Relaxed structures: P41212 TeO2(110) on P63/mmc TlInS2(0001)

1 cell of TeO2(110) on 4 of TlInS2(0001), with [1-10] along [01-10]; the film is strained by +1.1% and −1.5% in the plane and −0.5% along its normal. The learned potential PET-MAD placed the film on the substrate, for up to three pairs of terminations. DFT then relaxed up to 6 Å on each side of the interface, with the rest of the substrate held and the rest of the film rigid, and the same atoms of each slab alone.

The interface (12 In, 48 O, 24 S, 24 Te and 12 Tl atoms), relaxed in r2SCAN+rVV10:
120
Lattice="-5.7632 -3.3274 0 3.8422 -6.6548 0 0 0 56" pbc="T T F"
Tl 0.032 -8.852 6.68
Tl -1.889 -5.525 6.68
S -1.906 -7.752 8.618
S -3.827 -4.425 8.618
S 1.906 -7.77 8.655
S -0.015 -4.443 8.655
In 3.823 -6.663 10.077
In 0.019 -6.643 10.075
In -1.902 -3.315 10.075
In 1.902 -3.336 10.077
S -0.023 -8.884 11.516
S -1.944 -5.557 11.516
S 1.937 -5.534 11.521
S 0.016 -2.207 11.521
Tl -1.921 -7.764 13.793
Tl -3.842 -4.436 13.793
Tl 0 -4.436 13.793
Tl -1.921 -1.109 13.793
S -1.921 -5.546 16.066
S 1.921 -5.546 16.066
S -3.842 -2.218 16.066
S 0 -2.218 16.066
In 0 -6.655 17.51
In -1.921 -3.327 17.51
In 1.921 -3.327 17.51
In 0 0 17.51
S -1.921 -7.764 18.954
S -3.842 -4.436 18.954
S 0 -4.436 18.954
S -1.921 -1.109 18.954
Tl -1.921 -5.546 21.226
Tl 1.921 -5.546 21.226
Tl -3.842 -2.218 21.226
Tl 0 -2.218 21.226
S -1.902 -7.716 23.516
S -3.818 -4.467 23.515
S -0.003 -4.465 23.48
S -1.867 -1.125 23.451
In 0.08 -6.687 24.913
In 1.872 -3.353 24.938
In -5.72 -3.344 24.944
In -1.884 -3.312 24.933
S 1.995 -5.561 26.32
S -3.812 -2.23 26.328
S -1.857 -5.522 26.393
S 0.013 -2.257 26.426
Tl 1.188 -7.336 28.733
Te -1.703 -4.324 28.735
Te 1.836 -3.703 28.94
Tl -5.172 -3.302 28.981
O 0.06 -4.866 29.052
O -2.248 -5.962 29.494
O 2.497 -5.1 30.014
O 0.937 -2.572 30.168
O -0.212 -8.227 30.726
O -1.902 -3.545 30.718
O -1.473 -0.865 31.478
O -4.465 -3.883 31.891
Te -2.945 -2.46 31.907
Te 2.713 -5.799 32.16
Te 0.912 -2.381 32.21
Te -1.056 -5.838 32.298
O -3.107 -6.393 32.453
O 0.951 -5.214 32.502
O -0.697 -7.258 33.5
O -1.436 -4.437 33.504
O 2.689 -6.543 34.106
O 1.058 -1.868 34.283
O -4.358 -2.692 35.102
O -1.567 -2.304 35.09
Te -0.083 -0.835 35.366
Te -0.17 -7.54 35.534
Te -1.919 -4.108 35.53
Te 1.84 -4.157 35.688
O -1.914 -6.918 35.946
O -0.171 -4.723 35.935
O 2.178 -5.59 36.869
O 1.503 -2.721 36.869
O -0.238 -8.168 37.554
O -1.846 -3.48 37.554
O -4.449 -3.967 38.45
O -1.477 -1.028 38.462
Te -2.965 -2.499 38.725
Te 2.712 -5.877 38.894
Te 0.963 -2.445 38.89
Te -1.042 -5.821 39.048
O -3.053 -6.386 39.295
O 0.967 -5.254 39.306
O -0.704 -7.254 40.229
O -1.379 -4.385 40.229
O 2.644 -6.504 40.913
O 1.036 -1.816 40.913
O -4.358 -2.692 41.822
O -1.567 -2.304 41.809
Te -0.083 -0.835 42.085
Te -1.919 -4.108 42.249
Te -0.17 -7.54 42.254
Te 1.84 -4.157 42.407
O -1.914 -6.918 42.665
O -0.171 -4.723 42.654
O 2.199 -5.659 43.521
O 1.522 -2.78 43.667
O -0.107 -8.101 44.272
O -1.803 -3.451 44.275
O -4.399 -3.923 45.085
O -1.445 -0.953 45.42
Te -2.939 -2.508 45.486
Te 2.644 -5.737 45.584
Te 0.946 -2.359 45.684
Te -1.138 -5.619 45.787
O 0.893 -5.101 45.868
O -3.114 -6.284 46.231
O -1.387 -4.235 46.94
O -0.648 -7.203 47.002
O 2.66 -5.834 47.711
O 0.718 -1.428 47.653
O -2.204 -1.533 48.51
Te -0.023 -7.332 48.803
Te -0.367 -0.464 48.806
O -0.87 -8.911 49.321

The strained slab of P41212 TeO2(110) alone (48 O and 24 Te atoms), relaxed in r2SCAN+rVV10:
72
Lattice="-5.7632 -3.3274 0 3.8422 -6.6548 0 0 0 34.56" pbc="T T F"
O -0.367 -4.187 6.88
Te -2.149 -4.143 7.376
Te 1.684 -3.74 7.377
O -2.253 -5.998 7.632
O 2.032 -5.157 8.502
O 0.992 -2.413 8.486
O -0.289 -8.11 9.196
O -1.965 -3.558 9.172
O -1.517 -0.94 9.934
O -4.526 -3.837 10.32
Te -3.079 -2.326 10.376
Te 2.663 -5.833 10.487
Te 0.913 -2.336 10.604
Te -1.025 -5.857 10.697
O -3.114 -6.386 10.755
O 0.934 -5.285 11.051
O -0.738 -7.31 11.886
O -1.454 -4.47 11.905
O 2.746 -6.543 12.501
O 1.065 -1.905 12.655
O -4.339 -2.708 13.493
O -1.548 -2.32 13.481
Te -0.064 -0.851 13.757
Te -0.151 -7.557 13.925
Te -1.9 -4.124 13.921
Te 1.859 -4.173 14.079
O -1.895 -6.934 14.337
O -0.152 -4.739 14.326
O 2.197 -5.606 15.26
O 1.522 -2.738 15.26
O -0.219 -8.184 15.945
O -1.827 -3.496 15.945
O -4.43 -3.983 16.841
O -1.458 -1.044 16.853
Te -2.946 -2.515 17.116
Te 2.731 -5.893 17.285
Te 0.982 -2.461 17.281
Te -1.023 -5.837 17.439
O -3.033 -6.403 17.686
O 0.987 -5.27 17.697
O -0.684 -7.27 18.62
O -1.36 -4.401 18.62
O 2.663 -6.52 19.304
O 1.055 -1.833 19.304
O -4.339 -2.708 20.213
O -1.548 -2.32 20.2
Te -0.064 -0.851 20.476
Te -0.151 -7.557 20.645
Te -1.9 -4.124 20.64
Te 1.859 -4.173 20.798
O -0.152 -4.739 21.046
O -1.895 -6.934 21.056
O 2.218 -5.675 21.912
O 1.541 -2.797 22.058
O -0.088 -8.117 22.663
O -1.783 -3.468 22.666
O -4.38 -3.939 23.476
O -1.426 -0.969 23.811
Te -2.92 -2.524 23.877
Te 2.664 -5.753 23.975
Te 0.965 -2.375 24.075
Te -1.119 -5.635 24.178
O 0.912 -5.117 24.259
O -3.095 -6.3 24.622
O -1.368 -4.251 25.331
O -0.629 -7.22 25.393
O 0.737 -1.444 26.044
O 2.679 -5.851 26.102
O -2.185 -1.549 26.901
Te -0.004 -7.348 27.194
Te -0.348 -0.48 27.197
O -0.851 -8.928 27.712

The interface (12 In, 48 O, 24 S, 24 Te and 12 Tl atoms), relaxed in r2SCAN+rVV10:
120
Lattice="-5.7632 -3.3274 0 3.8422 -6.6548 0 0 0 56" pbc="T T F"
Tl 0.032 -8.852 6.506
Tl -1.889 -5.525 6.506
S -1.906 -7.752 8.444
S -3.827 -4.425 8.444
S 1.906 -7.77 8.482
S -0.015 -4.443 8.482
In 3.823 -6.663 9.903
In 0.019 -6.643 9.902
In -1.902 -3.315 9.902
In 1.902 -3.336 9.903
S -0.023 -8.884 11.343
S -1.944 -5.557 11.343
S 1.937 -5.534 11.347
S 0.016 -2.207 11.347
Tl -1.921 -7.764 13.62
Tl -3.842 -4.436 13.62
Tl 0 -4.436 13.62
Tl -1.921 -1.109 13.62
S -1.921 -5.546 15.893
S 1.921 -5.546 15.893
S -3.842 -2.218 15.893
S 0 -2.218 15.893
In 0 -6.655 17.336
In -1.921 -3.327 17.336
In 1.921 -3.327 17.336
In 0 0 17.336
S -1.921 -7.764 18.78
S -3.842 -4.436 18.78
S 0 -4.436 18.78
S -1.921 -1.109 18.78
Tl -1.921 -5.546 21.053
Tl 1.921 -5.546 21.053
Tl -3.842 -2.218 21.053
Tl 0 -2.218 21.053
S -1.955 -7.787 23.313
S -3.857 -4.453 23.297
S 0.011 -4.425 23.327
S -1.896 -1.094 23.313
In -0.038 -6.669 24.701
In -1.917 -3.321 24.73
In -3.834 -6.648 24.785
In -5.747 -3.35 24.799
S -3.814 -2.215 26.123
S 1.881 -5.576 26.182
S -1.932 -5.513 26.169
S 0.017 -2.225 26.25
Tl -0.931 -7.144 28.441
Tl -3.875 -4.498 28.415
Te -1.659 -1.91 28.846
O 3.009 -6.79 28.9
Te 2.092 -5.018 28.889
O 0.442 -5.577 29.388
O -0.397 -2.756 29.913
O 0.919 -8.286 30.235
O -2.834 -8.355 30.725
O -3.307 -5.519 30.703
O -0.959 -6.6 31.462
Te -2.975 -6.838 31.942
O 0.817 -4.186 31.9
Te -0.892 -3.486 32.007
Te 0.737 -7.094 32.057
Te -4.909 -3.548 32.215
O -0.693 -1.666 32.446
O -3.428 -2.197 32.727
O -2.203 -9.227 33.37
O -3.941 -4.669 33.381
O 0.099 -6.644 34.025
O -0.672 -3.788 34.06
O -2.246 -5.788 34.97
O 1.785 -4.684 34.958
Te -0.228 -5.234 35.234
Te -2.239 -8.609 35.398
Te -3.983 -5.185 35.402
Te -2.155 -1.906 35.556
O -3.651 -3.363 35.814
O -0.66 -0.448 35.803
O 0.612 -7.551 36.737
O -1.083 -2.916 36.737
O -2.82 -8.358 37.421
O -3.406 -5.439 37.422
O -1.096 -6.347 38.318
O 0.636 -4.124 38.33
Te -3.11 -6.898 38.593
Te 0.642 -6.945 38.758
Te -1.102 -3.521 38.762
Te -5.037 -3.57 38.915
O -3.542 -2.111 39.163
O -0.769 -1.699 39.173
O -2.269 -9.215 40.097
O -3.965 -4.579 40.097
O 0.062 -6.694 40.781
O -0.525 -3.776 40.781
O -2.246 -5.788 41.69
O 1.785 -4.684 41.677
Te -0.228 -5.234 41.953
Te -2.239 -8.609 42.117
Te -3.983 -5.185 42.121
Te -2.155 -1.906 42.275
O -3.651 -3.363 42.533
O -0.66 -0.448 42.522
O 0.621 -7.499 43.434
O -1.083 -2.901 43.488
O -2.784 -8.388 44.131
O -3.462 -5.531 44.139
O 0.605 -4.22 45.023
O -1.145 -6.39 45.122
Te -3.156 -6.975 45.348
Te 0.592 -7.037 45.523
Te -1.122 -3.546 45.481
Te -5.193 -3.51 45.63
O -3.542 -2.22 45.765
O -0.778 -1.786 46.035
O -2.348 -9.154 46.777
O -3.983 -4.507 46.868
O -0.538 -4.032 47.541
O 0.083 -6.851 47.601
O -2.504 -6.088 48.453
Te -0.645 -5.511 48.66
Te -4.02 -4.842 48.768
O -3.061 -3.5 49.489

The strained slab of P41212 TeO2(110) alone (48 O and 24 Te atoms), relaxed in r2SCAN+rVV10:
72
Lattice="-5.7632 -3.3274 0 3.8422 -6.6548 0 0 0 34.56" pbc="T T F"
O 1.735 -5.279 6.493
Te -2.448 -8.449 7.312
Te -1.684 -1.687 7.4
O -0.248 -0.386 7.652
O 0.812 -7.696 8.484
O -0.942 -3.008 8.453
O -2.883 -8.283 9.169
O -3.481 -5.383 9.261
O -1.042 -6.408 9.991
O 0.711 -4.184 10.29
Te -3.111 -6.738 10.408
Te -1.018 -3.521 10.537
Te 0.649 -6.961 10.569
Te -4.964 -3.578 10.713
O -0.72 -1.695 10.911
O -3.458 -2.135 11.002
O -2.198 -9.228 11.908
O -3.947 -4.619 11.919
O 0.069 -6.662 12.545
O -0.626 -3.786 12.614
O -2.259 -5.797 13.501
O 1.772 -4.693 13.489
Te -0.241 -5.243 13.765
Te -2.252 -8.618 13.929
Te -3.996 -5.193 13.933
Te -2.168 -1.915 14.087
O -3.663 -3.372 14.345
O -0.673 -0.456 14.334
O 0.599 -7.56 15.268
O -1.096 -2.924 15.268
O -2.833 -8.367 15.953
O -3.419 -5.448 15.953
O -1.109 -6.356 16.849
O 0.623 -4.133 16.861
Te -3.123 -6.907 17.124
Te 0.63 -6.954 17.289
Te -1.114 -3.53 17.293
Te -5.05 -3.579 17.447
O -3.554 -2.12 17.694
O -0.782 -1.708 17.704
O -2.282 -9.224 18.628
O -3.978 -4.588 18.628
O 0.049 -6.703 19.312
O -0.537 -3.785 19.312
O -2.259 -5.797 20.221
O 1.772 -4.693 20.208
Te -0.241 -5.243 20.484
Te -2.252 -8.618 20.648
Te -3.996 -5.193 20.652
Te -2.168 -1.915 20.806
O -3.663 -3.372 21.064
O -0.673 -0.456 21.053
O 0.608 -7.508 21.965
O -1.096 -2.91 22.019
O -2.797 -8.397 22.662
O -3.475 -5.54 22.67
O 0.592 -4.229 23.554
O -1.158 -6.399 23.653
Te -3.168 -6.984 23.879
Te -1.134 -3.555 24.012
Te 0.58 -7.046 24.054
Te -5.206 -3.518 24.161
O -3.555 -2.228 24.296
O -0.79 -1.794 24.567
O -2.361 -9.163 25.308
O -3.996 -4.516 25.399
O 0.07 -6.86 26.132
O -0.551 -4.04 26.072
O -2.517 -6.097 26.984
Te -0.658 -5.52 27.191
Te -4.033 -4.851 27.299
O -3.074 -3.509 28.02
